Relaxed structures: amorphous SiO2/HfO2 with an oxide layer of 75% Pm and 25% Nb

Each slab has the added oxide between SiO2 below and HfO2 above. Learned potentials melted, quenched and relaxed it. DFT then relaxed only its middle, for up to 12 steps.

A slab (Hf24Nb2O110Pm6Si24), relaxed in r2SCAN:
166
Lattice="10.5 0 0 0 10.5 0 0 0 30" pbc="T T F"
O 7.487 4.775 5.473
O 4.785 4.361 5.582
O 6.222 2.207 5.745
O 2.153 3.563 5.942
O 9.976 4.324 5.907
O 9.567 6.902 5.938
Si 6.265 3.812 6.031
O 0.274 1.742 6.232
Si 8.825 5.439 6.236
O 1.538 8.068 6.158
O 9.984 9.557 6.327
O 6.051 10.086 6.305
O 8.296 1.01 6.399
Si 0.625 3.317 6.476
Si 3.409 4.463 6.465
O 2.889 5.972 6.487
O 4.306 8.141 6.562
Si 6.728 1.001 6.729
Si 10.488 8.053 6.676
Si 9.77 0.587 6.82
Si 2.859 7.511 6.927
Si 5.507 8.925 7.308
O 6.395 3.799 7.652
O 8.242 5.737 7.722
O 6.797 7.999 7.746
O 0.604 3.731 8.031
O 3.838 4.085 7.999
O 0.049 7.833 8.328
O 9.853 0.628 8.427
O 6.477 1.127 8.357
Si 7.15 6.618 8.54
O 2.609 7.785 8.511
O 4.895 9.647 8.627
Si 5.287 4.387 8.661
O 5.663 5.964 8.727
Si 1.282 8.348 9.266
Si 5.927 0.042 9.537
Si 0.339 3.699 9.611
O 1.262 9.943 9.617
Si 0.182 0.659 9.808
O 9.297 4.166 9.965
O 7.95 6.662 10.006
O 0.725 2.18 10.059
O 5.457 3.772 10.119
O 7.122 9.742 10.286
O 1.266 4.821 10.357
O 1.012 7.565 10.629
O 4.819 0.42 10.711
Si 8.624 5.374 10.833
O 9.797 0.425 11.178
Si 0.942 6.112 11.296
Si 5.735 4.547 11.511
O 4.809 5.89 11.521
O 3.75 8.35 11.603
O 7.339 4.867 11.681
O 9.861 5.95 11.77
Si 4.38 9.9 11.934
Si 3.744 6.87 12.269
Pm 7.72 8.928 12.294
O 2.166 6.244 12.384
O 5.332 3.493 12.615
Si 9.817 1.057 12.69
O 5.708 9.49 12.756
O 3.474 0.15 12.938
O 9.976 2.638 12.957
O 8.322 0.571 13.241
O 0.459 0.325 13.542
O 4.095 6.757 13.843
O 10.021 8.337 13.961
Si 5.241 3.039 14.145
O 6.993 7.39 14.178
O 6.045 1.596 14.318
Si 0.488 9.535 14.546
O 3.767 2.686 14.591
Si 7.537 0.993 14.695
O 1.226 4.508 14.662
Nb 10.198 3.434 14.754
O 2.018 9.067 14.841
Pm 4.056 0.04 15.012
O 5.917 4.235 15.035
Pm 1.843 6.791 15.091
Nb 5.556 6.877 15.216
O 8.348 2.28 15.295
O 8.998 4.692 15.316
O 7.365 10.161 15.52
O 5.008 8.461 15.775
O 10.255 9.914 15.947
Pm 8.635 8.197 16.004
O 0.455 2.482 16.158
Pm 2.603 3.468 16.337
Hf 7.386 3.955 16.402
O 3.516 5.952 16.44
O 0.035 6.736 16.506
O 6.827 6.165 16.568
O 3.231 1.294 16.772
O 6.563 2.41 17.335
Pm 10.486 0.687 17.816
O 8.323 4.667 18.182
O 1.803 4.77 18.244
O 8.452 9.947 18.203
O 8.684 7.318 18.312
O 5.262 4.92 18.403
Hf 0.067 6.256 18.422
O 1.789 7.301 18.402
O 5.242 7.517 18.359
O 1.854 9.92 18.362
Hf 3.57 6.302 18.536
O 5.212 10.472 18.518
Hf 7.087 0.948 18.647
Hf 3.27 0.813 18.683
Hf 6.899 6.332 18.699
O 8.953 2.002 18.878
O 1.473 2.026 18.952
O 3.744 2.562 19.622
Hf 8.566 3.606 19.899
Hf 1.851 3.667 19.905
Hf 1.688 8.73 19.95
Hf 8.755 8.827 19.911
Hf 5.219 8.911 19.919
Hf 5.266 3.734 19.984
O 6.786 2.45 20.067
O 10.447 7.541 20.05
O 3.522 7.72 20.125
O 10.433 4.622 20.16
O 6.961 7.744 20.176
O 10.428 10.097 20.342
O 3.462 5.01 20.357
O 7.003 5.03 20.395
O 7.028 10.252 20.407
O 3.44 10.213 20.452
O 1.713 3.804 22.049
O 5.216 3.801 22.047
O 8.71 3.803 22.046
O 5.211 9.052 22.047
O 8.712 9.052 22.049
O 1.717 9.054 22.053
O 1.713 1.082 22.245
O 5.211 1.08 22.246
O 8.713 1.079 22.243
O 1.714 6.332 22.243
O 5.213 6.329 22.241
O 8.714 6.331 22.244
Hf 3.463 5.218 22.529
Hf 6.962 5.218 22.53
Hf 10.463 5.219 22.531
Hf 3.462 10.467 22.535
Hf 6.961 10.468 22.531
Hf 10.463 10.469 22.534
Hf 1.713 2.555 23.633
Hf 5.212 2.555 23.634
Hf 8.712 2.555 23.631
Hf 1.715 7.803 23.635
Hf 5.213 7.804 23.631
Hf 8.713 7.804 23.634
O 3.464 3.85 24.005
O 6.963 3.852 24.008
O 10.46 3.851 24.005
O 3.466 9.099 24.011
O 6.96 9.101 24.006
O 10.462 9.1 24.009
O 3.461 1.408 24.06
O 6.963 1.409 24.056
O 10.462 1.41 24.058
O 3.464 6.656 24.056
O 6.963 6.659 24.055
O 10.464 6.658 24.058

A slab (Hf24Nb2O110Pm6Si24), relaxed in r2SCAN:
166
Lattice="10.5 0 0 0 10.5 0 0 0 30" pbc="T T F"
O 8.751 1.072 5.453
O 0.899 1.515 5.57
O 9.747 3.645 5.661
O 7.981 8.925 5.731
O 6.188 0.344 5.931
O 9.071 6.394 5.937
O 3.649 1.097 5.985
Si 9.928 2.061 6.041
Si 7.746 10.481 6.17
O 7.373 4.471 6.309
Si 8.949 4.845 6.442
Si 2.13 1.106 6.568
Si 8.864 7.868 6.612
O 10.311 8.581 6.691
Si 5.07 1.144 6.783
O 5.533 2.681 6.949
O 1.906 10.106 7.145
Si 6.373 3.944 7.46
O 9.815 1.931 7.67
O 2.064 2.247 7.702
O 8.029 0.079 7.776
O 5.334 5.141 7.801
Si 0.784 9.171 7.828
O 9.45 4.824 7.999
O 8.181 7.773 8.097
O 4.922 0.519 8.283
O 1.421 7.861 8.514
Si 9.256 0.728 8.608
O 7.304 3.575 8.754
O 10.433 10.126 8.84
O 3.167 4.187 8.95
Si 4.35 5.271 9.069
O 3.718 6.763 9.149
Si 2.384 2.801 9.165
Si 8.483 4.529 9.299
O 3.27 9.449 9.333
Si 2.711 7.955 9.513
Si 4.084 0.301 9.612
Si 7.936 7.463 9.64
O 7.73 5.877 9.765
O 3.203 1.616 9.957
O 1.104 3.213 10.002
O 8.608 1.026 10.069
O 6.569 8.221 10.123
O 9.275 3.877 10.54
O 5.128 4.938 10.466
O 9.23 7.886 10.514
O 0.51 5.854 10.735
O 5.131 10.498 10.807
Si 0.321 4.236 10.973
O 2.522 7.939 11.132
Si 6.028 9.224 11.262
Si 8.117 0.872 11.628
Si 10.066 6.934 11.575
O 7.329 9.89 11.968
Si 5.1 5.082 12.081
O 7.127 2.015 12.16
O 8.969 5.974 12.275
Si 3.525 7.627 12.334
O 4.992 8.405 12.267
O 3.744 6.018 12.383
O 0.72 3.9 12.487
O 9.386 0.762 12.612
O 6.343 5.944 12.625
O 0.255 7.849 12.664
O 4.725 3.821 12.982
Si 7.808 6.024 13.415
Pm 9.379 2.931 13.834
O 2.989 7.876 13.819
Pm 9.532 9.29 13.848
Pm 5.695 1.921 13.917
Pm 2.377 4.491 14.051
O 7.795 7.533 14.063
O 8.001 4.724 14.292
O 2.93 10.354 14.369
O 3.025 2.381 14.457
O 0.548 0.994 14.826
Si 2.168 1.164 15.038
O 7.658 2.04 14.971
Pm 5.716 8.251 15.011
Si 2.529 8.904 15.014
O 0.392 3.935 15.145
O 6.226 10.359 15.148
O 0.981 8.917 15.462
O 8.97 9.785 16.028
O 2.032 5.941 16.055
O 3.521 8.527 16.219
Hf 7.566 0.77 16.439
O 2.189 0.906 16.678
Hf 0.221 10.495 16.794
Hf 0.886 4.569 16.88
O 6.069 7.427 16.923
O 2.513 3.531 16.988
O 9.466 1.589 17.058
O 6.008 1.922 17.142
Pm 2.537 7.318 17.89
O 0.302 8.686 18.326
Hf 2.571 2.233 18.445
O 0.496 5.996 18.523
O 0.507 3.339 18.558
O 7.685 0.602 18.656
O 0.742 0.76 18.749
O 4.411 3.339 18.667
O 4.193 0.868 18.793
O 7.692 3.13 18.826
O 8.003 5.981 18.778
O 4.35 6.203 18.757
Hf 6.225 7.138 18.801
O 7.984 8.427 18.769
Nb 5.88 2.144 18.982
Hf 9.428 2.061 19.081
Nb 9.526 7.367 19.192
O 2.614 8.859 19.73
O 5.777 8.828 19.895
O 2.465 3.481 20.149
Hf 0.799 4.668 20.249
Hf 4.191 4.774 20.196
Hf 0.877 9.882 20.202
Hf 7.691 9.883 20.211
Hf 7.729 4.583 20.282
Hf 4.149 10.05 20.263
O 5.956 3.526 20.497
O 9.422 0.712 20.649
O 9.522 3.551 20.553
O 9.623 8.67 20.596
O 6.038 0.793 20.651
O 2.431 5.945 20.703
O 6.089 6.022 20.679
O 9.607 6.109 20.71
O 2.43 0.685 20.771
O 0.751 4.858 22.36
O 4.243 4.851 22.357
O 7.745 4.852 22.355
O 0.744 10.108 22.355
O 4.245 10.103 22.352
O 7.749 10.101 22.353
O 0.747 2.136 22.546
O 4.246 2.129 22.549
O 7.748 2.128 22.549
O 0.748 7.384 22.548
O 7.748 7.378 22.549
O 4.246 7.378 22.551
Hf 2.494 1.017 22.835
Hf 5.996 1.015 22.836
Hf 9.498 1.016 22.838
Hf 2.496 6.265 22.843
Hf 5.996 6.265 22.84
Hf 9.498 6.267 22.839
Hf 0.748 3.602 23.941
Hf 4.246 3.6 23.94
Hf 7.747 3.6 23.938
Hf 0.748 8.854 23.939
Hf 4.247 8.851 23.937
Hf 7.748 8.851 23.938
O 2.497 4.895 24.319
O 5.995 4.893 24.313
O 9.494 4.894 24.31
O 2.495 10.146 24.307
O 5.996 10.144 24.309
O 9.495 10.145 24.313
O 2.495 2.452 24.364
O 5.997 2.452 24.363
O 9.499 2.453 24.366
O 2.497 7.705 24.367
O 5.997 7.703 24.363
O 9.498 7.703 24.366

A slab (Hf24Nb2O110Pm6Si24), relaxed in r2SCAN:
166
Lattice="10.5 0 0 0 10.5 0 0 0 30" pbc="T T F"
O 8.5 3.417 5.137
O 6.526 1.433 5.656
Si 7.221 2.867 6.057
O 3.839 0.305 6.225
O 5.876 3.805 6.27
Si 9.366 3.855 6.527
Si 5.399 0.698 6.622
O 0.466 3.497 6.747
O 9.153 5.465 6.679
O 6.089 9.77 6.89
O 1.533 9.385 7.077
Si 2.679 0.043 7.373
O 8.234 2.994 7.409
O 3.312 3.668 7.37
O 7.688 7.738 7.467
O 1.906 1.447 7.605
Si 4.943 3.433 7.58
Si 1.785 3.06 7.672
O 5.182 1.82 7.812
Si 8.811 6.591 7.8
O 10.291 7.312 7.992
Si 6.584 8.789 8.057
Si 1.046 8.331 8.255
O 2.461 7.602 8.699
O 5.242 8.067 8.68
O 3.459 9.999 8.719
O 5.672 4.279 8.76
O 8.081 5.749 8.998
O 7.314 9.8 9.106
O 1.367 3.552 9.168
Si 3.756 8.474 9.251
O 0.505 9.265 9.469
Si 6.971 4.775 9.736
O 7.898 3.578 10.381
O 8.49 1.041 10.451
Si 7.728 10.12 10.598
Si 1.451 3.559 10.743
O 3.785 8.492 10.864
Si 10.379 9.005 10.939
O 0.315 4.697 11.036
O 6.382 5.557 11.046
O 8.757 8.945 11.023
O 2.967 3.791 11.238
O 0.438 7.513 11.23
O 1.105 2.09 11.311
Si 8.151 2.323 11.356
O 6.494 10.316 11.605
Si 0.326 6.051 11.902
O 0.227 10.233 11.956
O 4.46 1.729 12.177
Si 0.261 1.292 12.413
O 6.894 2.213 12.363
O 9.374 2.222 12.498
Si 3.812 3.19 12.493
Si 4.083 8.389 12.453
Si 5.808 5.662 12.582
Si 5.759 0.839 12.688
O 5.051 7.099 12.692
O 4.905 4.327 12.82
O 1.678 5.819 12.751
O 9.495 6.143 12.829
O 4.656 9.764 13.127
O 2.719 8.134 13.307
O 2.865 3.025 13.798
O 0.893 1.286 13.898
O 6.811 5.569 13.867
Si 2.095 6.785 13.971
O 6.124 0.894 14.272
Pm 7.616 3.449 14.446
Si 9.742 6.253 14.433
O 0.635 7.137 14.686
Si 2.1 1.951 14.761
O 9.946 4.7 14.882
O 3.038 6.033 14.978
O 3.228 0.938 15.35
O 8.723 7.061 15.35
Hf 4.85 9.891 15.307
O 6.684 9.165 15.533
Pm 6.488 6.95 15.998
O 4.393 8.088 15.972
O 9.217 2.521 16.12
O 1.573 2.782 16.059
O 6.321 2.948 16.051
Pm 7.506 0.72 16.418
Nb 10.386 3.848 16.703
Pm 4.256 2.613 16.879
Hf 3.125 6.751 16.862
O 5.288 0.408 17.026
O 4.915 5.537 17.114
Pm 10.205 7.701 17.131
O 9.043 5.105 17.245
O 1.47 5.367 17.163
O 1.813 8.28 17.172
O 8.968 9.829 17.374
O 3.657 1.269 18.742
O 0.149 3.611 18.711
O 7.016 6.461 18.73
O 7.253 1.123 18.784
Pm 1.815 10.234 18.844
O 10.312 0.992 18.913
O 3.534 3.849 18.877
O 3.349 6.399 18.927
O 3.821 9.05 18.942
O 6.909 3.9 19.02
O 6.993 9.163 19.008
O 10.43 6.248 19.084
O 10.347 8.892 19.115
Hf 5.254 5.209 19.154
Hf 5.308 10.413 19.162
Hf 1.711 5.133 19.275
Hf 8.584 5.187 19.257
Nb 8.811 10.316 19.293
Hf 0.045 2.369 20.457
Hf 3.519 2.485 20.453
Hf 7.043 2.481 20.475
Hf 3.495 7.804 20.513
Hf 6.947 7.789 20.478
O 1.792 1.368 20.585
O 5.33 1.353 20.616
O 5.248 6.62 20.611
Hf 0.02 7.62 20.624
O 8.634 6.617 20.748
O 8.747 1.292 20.772
O 8.822 3.854 20.841
O 1.764 6.543 20.786
O 1.713 3.855 20.888
O 5.199 3.892 20.917
O 1.797 9.063 20.892
O 8.711 9.17 20.939
O 5.277 9.157 20.974
O 0.006 2.745 22.608
O 3.503 2.737 22.61
O 7 2.741 22.612
O 0.004 7.995 22.609
O 3.505 7.989 22.601
O 7.005 7.993 22.605
O 0.006 0.021 22.795
O 3.506 0.016 22.803
O 7.007 0.02 22.798
O 0.003 5.272 22.806
O 3.504 5.263 22.797
O 7.006 5.268 22.799
Hf 5.255 4.148 23.091
Hf 1.751 4.153 23.091
Hf 8.755 4.155 23.093
Hf 1.755 9.403 23.087
Hf 5.256 9.402 23.087
Hf 8.756 9.404 23.087
Hf 0.007 1.488 24.189
Hf 3.505 1.486 24.194
Hf 7.006 1.486 24.193
Hf 0.005 6.742 24.194
Hf 3.506 6.736 24.184
Hf 7.006 6.739 24.188
O 1.754 0.338 24.616
O 5.258 0.339 24.615
O 8.756 0.338 24.616
O 1.751 2.78 24.566
O 5.251 2.781 24.57
O 8.757 2.78 24.563
O 1.757 5.591 24.617
O 5.255 5.59 24.611
O 8.753 5.591 24.622
O 1.757 8.032 24.56
O 5.254 8.031 24.559
O 8.755 8.033 24.561

A slab (Hf24Nb2O110Pm6Si24), relaxed in r2SCAN:
166
Lattice="10.5 0 0 0 10.5 0 0 0 29" pbc="T T F"
O 1.021 2.878 5.046
O 8.848 3.365 5.026
O 9.662 0.844 5.177
O 3.728 3.622 5.212
O 1.872 5.429 5.233
O 8.934 8.699 5.173
O 8.555 5.945 5.256
O 5.6 1.878 5.514
O 6.349 4.383 5.508
Si 10.038 2.383 5.566
Si 2.183 3.877 5.641
Si 7.954 4.515 5.772
O 3.03 7.819 5.86
Si 8.817 10.15 5.908
Si 5.149 3.364 5.96
Si 9.135 7.288 5.975
O 4.617 9.996 6.029
O 7.244 10.468 6.025
Si 1.817 6.752 6.188
O 0.26 7.228 6.153
Si 5.798 0.552 6.405
Si 4.233 8.568 6.695
O 5.679 7.827 6.89
O 10.024 2.492 7.194
O 2.139 3.711 7.262
O 8.223 7.359 7.334
O 8.171 4.303 7.388
O 9.385 9.998 7.41
O 4.959 3.397 7.587
O 2.187 6.271 7.699
O 5.723 0.973 7.987
Si 9.48 3.697 8.136
Si 6.803 7.678 8.059
O 0.044 4.913 8.238
O 3.749 8.803 8.209
O 1.15 9.013 8.207
Si 1.66 4.864 8.295
Si 10.202 9.527 8.691
Si 5.246 2.312 8.759
O 6.308 6.492 9.075
O 7.012 8.946 9.084
Si 2.493 8.994 9.207
O 3.784 1.919 9.332
O 9.01 2.914 9.467
O 10.129 0.336 9.641
O 0.988 2.478 9.674
O 2.34 4.595 9.739
O 9.469 8.486 9.718
O 6.242 2.612 9.961
Si 10.072 1.844 10.072
O 2.54 10.326 10.155
O 2.438 7.77 10.286
Si 8.004 8.785 10.391
Si 3.452 1.101 10.68
Si 1.801 3.422 10.716
Si 6.197 6.639 10.687
O 7.527 7.442 11.21
O 4.899 7.497 11.165
O 6.206 5.212 11.404
O 2.663 2.308 11.531
Si 3.335 7.279 11.546
O 7.88 9.931 11.514
O 4.649 0.583 11.598
O 9.738 1.941 11.672
O 0.679 4.122 11.69
Pm 6.67 1.469 11.77
O 3.154 5.704 11.96
O 8.537 4.253 12.2
Si 9.908 3.402 12.398
Si 6.989 4.577 12.656
O 2.822 7.914 12.969
O 6.189 3.267 13.171
Nb 2.346 5.702 13.713
O 8.298 1.034 13.896
O 2.341 3.817 13.906
O 0.63 6.171 13.883
Pm 7.894 9.308 13.915
O 10.13 3.274 13.974
O 7.027 5.485 13.984
Pm 1.829 9.545 14.307
O 1.343 1.315 14.369
O 4.037 2.096 14.726
Si 2.425 2.456 14.778
Hf 9.653 1.562 15.115
Pm 9.186 5.239 15.103
O 8.763 7.56 15.071
O 10.046 9.89 15.147
O 6.134 10.055 15.072
Pm 5.415 4.262 15.254
O 3.413 5.859 15.266
Hf 4.995 0.815 15.946
O 8.58 3.082 15.917
O 3.198 10.29 15.929
O 1.588 8.419 16.235
O 2.112 2.805 16.334
Hf 10.052 8.155 16.426
O 6.092 2.445 16.557
O 6.968 5.538 16.581
O 0.172 6.262 16.552
O 9.273 1.171 17.473
Pm 2.259 6.075 17.47
Hf 2.435 9.69 17.726
Hf 7.793 2.714 17.773
O 3.977 4.313 17.812
O 4.119 0.841 17.931
O 9.029 4.583 17.992
O 8.666 7.601 17.967
O 3.478 8.008 17.999
Hf 2.727 2.595 18.217
Nb 7.58 5.946 18.229
O 0.433 9.159 18.35
O 1.501 0.979 18.665
O 1.407 3.917 18.794
O 6.85 1.468 19.028
O 6.777 4.16 18.959
O 5.99 6.48 19.122
Hf 10.047 0.788 19.255
O 0.75 6.419 19.348
O 6.024 9.366 19.36
Hf 5.249 0.639 19.634
Hf 4.909 4.564 19.563
Hf 10.257 4.587 19.591
Hf 9.912 7.887 19.601
Hf 4.661 7.993 19.616
O 9.337 2.637 19.858
O 3.947 2.693 19.976
O 3.669 6.115 20.085
O 8.776 6.14 20.09
O 3.505 9.683 20.056
O 9.066 9.719 20.089
O 4.882 0.918 21.716
O 10.129 0.915 21.697
O 4.88 4.417 21.716
O 10.129 4.41 21.701
O 4.882 7.912 21.715
O 10.13 7.916 21.699
O 2.354 0.914 21.904
O 7.601 0.912 21.9
O 2.355 4.411 21.906
O 7.6 4.413 21.894
O 2.356 7.916 21.905
O 7.601 7.911 21.891
Hf 3.472 2.662 22.202
Hf 8.718 2.663 22.179
Hf 3.472 6.164 22.199
Hf 8.72 6.162 22.179
Hf 3.47 9.665 22.198
Hf 8.718 9.662 22.178
Hf 0.877 0.912 23.287
Hf 6.136 0.911 23.298
Hf 0.881 4.41 23.289
Hf 6.137 4.412 23.295
Hf 0.881 7.913 23.286
Hf 6.138 7.91 23.294
O 2.029 2.66 23.723
O 4.842 2.666 23.675
O 7.285 2.663 23.712
O 10.087 2.662 23.654
O 2.027 6.162 23.715
O 4.841 6.164 23.675
O 7.286 6.162 23.71
O 10.088 6.163 23.653
O 2.026 9.663 23.719
O 4.841 9.665 23.67
O 7.285 9.656 23.712
O 10.085 9.668 23.652

A slab (Hf24Nb2O110Pm6Si24), relaxed in r2SCAN:
166
Lattice="10.5 0 0 0 10.5 0 0 0 30" pbc="T T F"
O 0.058 4.29 5.365
O 0.013 8.662 5.357
O 8.322 10.027 5.436
O 9.067 2.102 5.473
O 1.52 6.485 5.608
O 8.272 7.332 5.63
O 2.605 4.09 5.73
O 2.578 8.879 5.697
O 6.614 1.457 5.754
O 8.034 4.657 5.827
Si 9.26 3.594 6.034
Si 9.034 8.709 6.006
Si 8.101 0.973 6.109
Si 1.323 4.971 6.104
Si 1.286 8.006 6.085
O 4.821 10.1 6.12
O 4.25 2.17 6.214
O 4.728 7.453 6.251
Si 3.943 8.838 6.547
Si 5.319 1.043 6.61
Si 3.852 3.66 6.642
O 4.949 4.838 6.552
Si 8.076 6.075 6.634
Si 5.199 6.271 7.257
O 6.773 6.34 7.518
O 9.126 8.83 7.631
O 8.233 0.871 7.732
O 9.481 3.463 7.651
O 1.112 4.947 7.733
O 9.29 6.03 7.715
O 1.049 8.034 7.698
O 3.565 8.89 8.126
O 5.707 0.946 8.2
O 3.523 3.583 8.202
Si 10.117 4.784 8.355
Si 10.39 8.672 8.633
O 4.507 6.543 8.704
Si 7.152 0.854 8.951
O 1.491 1.993 8.979
O 0.325 10.086 9.281
Si 4.01 7.925 9.373
Si 2.652 3.132 9.468
O 9.817 4.89 9.906
O 9.975 7.706 9.903
O 7.189 10.02 9.871
Si 0.851 0.921 10.015
O 7.577 2.007 10.013
O 5.395 8.258 10.116
O 2.111 4.453 10.26
O 3.648 2.413 10.527
O 2.822 7.94 10.46
O 10.129 1.688 10.725
Si 9.777 6.289 10.739
O 4.787 0.136 10.825
Si 5.97 9.537 10.87
O 2.005 0.533 11.132
Si 8.613 1.881 11.273
Si 3.58 1.043 11.371
Si 1.84 5.134 11.721
O 0.567 6.141 11.68
O 8.501 6.463 11.673
Si 2.835 7.813 12.127
O 8.421 0.618 12.315
O 8.348 3.1 12.295
O 2.941 6.159 12.314
O 6.619 9.172 12.295
Pm 8.828 8.658 12.611
O 1.513 3.886 12.68
O 4.234 8.401 12.704
O 1.686 8.68 12.821
O 3.731 1.141 12.963
O 5.468 3.888 13.133
Pm 7.351 5.019 13.335
Pm 1.624 0.246 14.013
O 7.468 7.403 13.998
Nb 5.647 8.154 14.013
Hf 8.138 1.767 14.071
O 0.023 2.127 14.157
Hf 4.634 2.614 14.248
Si 1.159 3.33 14.159
O 10.097 9.597 14.228
O 2.475 2.523 14.647
O 6.259 1.46 14.708
O 4.851 6.749 14.806
O 8.141 3.573 14.869
O 0.55 4.532 15.079
O 5.493 9.274 15.449
O 8.772 0.841 15.804
O 4.559 3.619 15.946
O 10.139 7.441 16.138
Hf 9.971 9.563 16.18
O 1.173 0.158 16.453
Pm 9.619 2.991 16.53
Hf 0.887 5.761 16.736
O 6.725 6.45 16.772
O 8.126 8.929 16.859
Pm 6.763 0.413 17.083
O 2.115 4.178 17.105
Nb 8.367 6.999 17.119
Pm 4.685 7.527 17.07
O 9.318 5.266 17.206
O 2.281 7.151 17.247
Si 3.7 3.875 17.271
O 7.81 2.43 17.916
O 4.267 5.209 18.056
O 5.265 9.58 18.116
O 3.967 2.535 18.214
O 0.151 9.137 18.302
O 0.02 1.987 18.487
Hf 1.343 0.436 18.704
O 0.595 5.877 18.792
O 8.442 7.336 19.046
O 2.742 9.35 19
Hf 1.558 7.695 19.099
O 8.135 0.113 19.17
Hf 8.804 2.098 19.544
O 4.922 7.396 19.562
Hf 9.289 9.209 19.932
Hf 4.137 5.579 20.031
Hf 9.457 5.823 20.028
Hf 4.577 9.362 19.961
Hf 4.19 2.357 20.135
O 2.515 1.229 20.204
O 8.599 4.062 20.204
O 5.551 3.958 20.322
O 5.423 0.709 20.407
O 0.278 10.486 20.4
O 2.861 4.018 20.588
O 0.073 7.646 20.59
O 2.543 6.819 20.661
O 8.202 1.645 21.459
O 0.316 2.239 21.645
O 0.105 5.369 21.718
O 3.309 9.664 21.659
O 8.338 6.474 21.804
O 4.921 5.688 21.92
O 8.51 9.304 21.86
O 5.826 9.062 22.001
Hf 1.714 0.511 22.201
Hf 1.429 3.857 22.166
Hf 6.413 4.169 22.186
Hf 6.855 0.408 22.269
O 5.718 2.247 22.341
Hf 1.321 7.118 22.423
O 0.863 9.087 22.537
O 2.742 2.407 22.693
Hf 6.992 7.591 22.948
Hf 9.412 2.092 23.111
O 8.046 3.588 23.233
O 2.357 5.313 23.172
Hf 9.201 5.4 23.328
Hf 4.2 9.227 23.404
O 6.923 5.663 23.635
O 2.904 7.641 23.63
Hf 9.585 9.371 23.57
O 0.233 0.643 23.722
Hf 4.211 5.901 23.735
O 8.235 0.549 23.777
Hf 4.328 1.998 23.774
O 0.009 3.781 23.754
O 10.284 7.06 23.814
O 3.006 0.29 23.934
O 5.519 0.308 23.895
O 4.658 3.948 24.249
O 5.289 7.613 24.168
O 8.052 8.349 24.341
